Relaxed crystal structures

Tl2ZnF8 (C2/m), relaxed in r2SCAN+rVV10:
{"group": "C2/m", "cell": {"a": 9.159, "b": 6.903, "c": 4.726, "beta": 107}, "sites": [["Tl", "4i", 0.3256, 0, 0.6006], ["Zn", "2a", 0, 0, 0], ["F", "4i", 0.13, 0, 0.7448], ["F", "4i", 0.4244, 0, 0.2172], ["F", "8j", 0.1487, 0.1941, 0.256]]}

Zn(BF4)2 (P-3), relaxed in r2SCAN+rVV10:
{"group": "P-3", "cell": {"a": 4.749, "c": 6.454}, "sites": [["Zn", "1a", 0, 0, 0], ["B", "2d", "1/3", "2/3", 0.2657], ["F", "2d", "1/3", "2/3", 0.4721], ["F", "6g", 0.3062, 0.3752, 0.182]]}

BaSc2F8 (Cmmm), relaxed in r2SCAN+rVV10:
{"group": "Cmmm", "cell": {"a": 7.779, "b": 12.956, "c": 4.011}, "sites": [["Ba", "2d", 0, 0, 0.5], ["Sc", "4e", 0.25, 0.25, 0], ["F", "4f", 0.25, 0.25, 0.5], ["F", "8p", 0.1705, 0.1041, 0], ["F", "4i", 0, 0.2935, 0]]}

Sc2GeF8 (Imm2), relaxed in r2SCAN+rVV10:
{"group": "Imm2", "cell": {"a": 7.825, "b": 20.784, "c": 4.039}, "sites": [["Sc", "8e", 0.2498, 0.0945, 0], ["Ge", "4d", 0, 0.2507, 0.064], ["F", "8e", 0.2532, 0.0936, 0.4997], ["F", "8e", 0.1858, 0.1887, -0.0057], ["F", "4c", 0.3051, 0, -0.0006], ["F", "4d", 0, 0.073, 0.0015], ["F", "4d", 0, 0.6171, 0.4995], ["F", "4d", 0, 0.219, 0.4829]]}

Sc2GeF8 (Cmm2), relaxed in r2SCAN+rVV10:
{"group": "Cmm2", "cell": {"a": 7.855, "b": 22.154, "c": 4.039}, "sites": [["Sc", "8f", 0.2497, 0.0888, 0], ["Ge", "4e", 0, 0.236, 0.0647], ["F", "8f", 0.253, 0.0883, 0.5004], ["F", "8f", 0.1819, 0.177, 0.0049], ["F", "4d", 0.3027, 0, 0.001], ["F", "4e", 0, 0.0688, 0.0007], ["F", "4e", 0, 0.6088, 0.0006], ["F", "4e", 0, 0.2093, 0.4932]]}

Sc2GeF8 (Cc), relaxed in r2SCAN+rVV10:
{"group": "Cc", "cell": {"a": 4.049, "b": 30.646, "c": 5.584, "beta": 90.04}, "sites": [["Sc", "4a", 0, 0.0459, 0], ["Sc", "4a", -0.0008, 0.1375, 0.4994], ["Ge", "4a", 0.057, 0.2257, 0.0023], ["F", "4a", 0.5, 0.0458, -0.0005], ["F", "4a", 0.4995, 0.1375, 0.5016], ["F", "4a", 0, 0.0078, 0.2933], ["F", "4a", 0.0001, 0.0993, 0.2084], ["F", "4a", -0.0002, 0.0842, 0.7076], ["F", "4a", 0.0006, 0.1907, 0.2854], ["F", "4a", -0.001, 0.1767, 0.791], ["F", "4a", 0.4882, 0.2085, 0.0127]]}

ScGeF5 (Ama2), relaxed in r2SCAN+rVV10:
{"group": "Ama2", "cell": {"a": 5.649, "b": 19.057, "c": 4.078}, "sites": [["Sc", "4b", 0.25, 0.0745, 0], ["Ge", "4b", 0.25, 0.2819, 0.4431], ["F", "4a", 0, 0, 0.9995], ["F", "4b", 0.25, 0.0748, 0.5001], ["F", "4b", 0.25, 0.3093, 0.0146], ["F", "8c", 0.0038, 0.3508, 0.5015]]}

Sc2SnF8 (Immm), relaxed in r2SCAN+rVV10:
{"group": "Immm", "cell": {"a": 4.014, "b": 7.958, "c": 21.055}, "sites": [["Sc", "8l", 0, 0.2501, 0.0945], ["Sn", "4i", 0, 0, 0.2542], ["F", "4g", 0, 0.2885, 0], ["F", "4i", 0, 0, 0.0811], ["F", "4j", 0.5, 0, 0.2121], ["F", "4j", 0.5, 0, 0.3896], ["F", "8l", 0, 0.2122, 0.1891], ["F", "8l", 0, 0.2457, 0.407]]}

Sc2SnF8 (Cmmm), relaxed in r2SCAN+rVV10:
{"group": "Cmmm", "cell": {"a": 7.981, "b": 22.632, "c": 4.025}, "sites": [["Sc", "8p", 0.2503, 0.0878, 0], ["Sn", "4i", 0, 0.2374, 0], ["F", "4g", 0.2899, 0, 0], ["F", "4i", 0, 0.0743, 0], ["F", "4j", 0, 0.2008, 0.5], ["F", "4i", 0, 0.6033, 0], ["F", "8p", 0.2035, 0.1753, 0], ["F", "8q", 0.254, 0.0868, 0.5]]}

Sc2GeF8 (C2/m), relaxed in r2SCAN+rVV10:
{"group": "I2/m", "cell": {"a": 20.774, "b": 7.828, "c": 4.038, "beta": 89.38}, "sites": [["Sc", "8j", 0.0946, 0.2498, -0.0072], ["Ge", "4i", 0.2509, 0, 0.0599], ["F", "8j", 0.0936, 0.2532, 0.4937], ["F", "8j", 0.1888, 0.1854, -0.003], ["F", "4g", 0, 0.3049, 0], ["F", "4i", 0.0731, 0, -0.0052], ["F", "4i", 0.617, 0, 0.4938], ["F", "4i", 0.2196, 0, 0.4829]]}

Sc2GeF8 (Pm), relaxed in r2SCAN+rVV10:
{"group": "Pm", "cell": {"a": 4.036, "b": 10.996, "c": 4.039, "beta": 90.12}, "sites": [["Sc", "2c", 0, 0.1829, 0], ["Ge", "1b", 0.3252, 0.5, 0.0715], ["F", "1a", 0.0028, 0, 0.0008], ["F", "2c", 0.5008, 0.1863, 0.0014], ["F", "2c", 0.0001, 0.1804, 0.5005], ["F", "2c", 0.0099, 0.3654, 0.0069], ["F", "1b", 0.1691, 0.5, 0.4943]]}

Sc2GeF8 (P4/nmm), relaxed in r2SCAN+rVV10:
{"group": "P4/nmm", "origin": 2, "cell": {"a": 7.675, "c": 6.049}, "sites": [["Sc", "4d", 0, 0, 0], ["Ge", "2c", 0.25, 0.25, 0.4507], ["F", "8j", 0.0866, 0.0866, 0.2929], ["F", "8i", 0.25, 0.9874, 0.8967]]}

Sc2SnF8 (P4/nmm), relaxed in r2SCAN+rVV10:
{"group": "P4/nmm", "origin": 2, "cell": {"a": 7.717, "c": 6.357}, "sites": [["Sc", "4d", 0, 0, 0], ["Sn", "2c", 0.25, 0.25, 0.4618], ["F", "8j", 0.0793, 0.0793, 0.2837], ["F", "8i", 0.25, 0.9895, 0.9062]]}

Sc2SnF8 (Cmcm), relaxed in r2SCAN+rVV10:
{"group": "Cmcm", "cell": {"a": 7.269, "b": 10.658, "c": 7.76}, "sites": [["Sc", "4c", 0, 0.122, 0.25], ["Sc", "4c", 0, 0.7843, 0.25], ["Sn", "4c", 0, 0.4542, 0.25], ["F", "8f", 0, 0.148, 0.5047], ["F", "8f", 0, 0.383, 0.5885], ["F", "8g", 0.1731, 0.9736, 0.25], ["F", "8g", 0.2294, 0.2331, 0.25]]}

Sc2SnF8 (Cmc21), relaxed in r2SCAN+rVV10:
{"group": "Cmc2_1", "cell": {"a": 4.038, "b": 31.674, "c": 5.657}, "sites": [["Sc", "4a", 0, 0.0436, 0], ["Sc", "4a", 0, 0.1301, 0.4991], ["Sn", "4a", 0, 0.2188, 0.0054], ["F", "4a", 0, 0.0088, 0.2979], ["F", "4a", 0, 0.078, 0.7009], ["F", "4a", 0, 0.0965, 0.1981], ["F", "4a", 0, 0.1646, 0.7977], ["F", "4a", 0, 0.1862, 0.3278], ["F", "4a", 0, 0.3038, 0.5324], ["F", "4a", 0, 0.3704, 0.9973], ["F", "4a", 0, 0.4565, 0.5009]]}
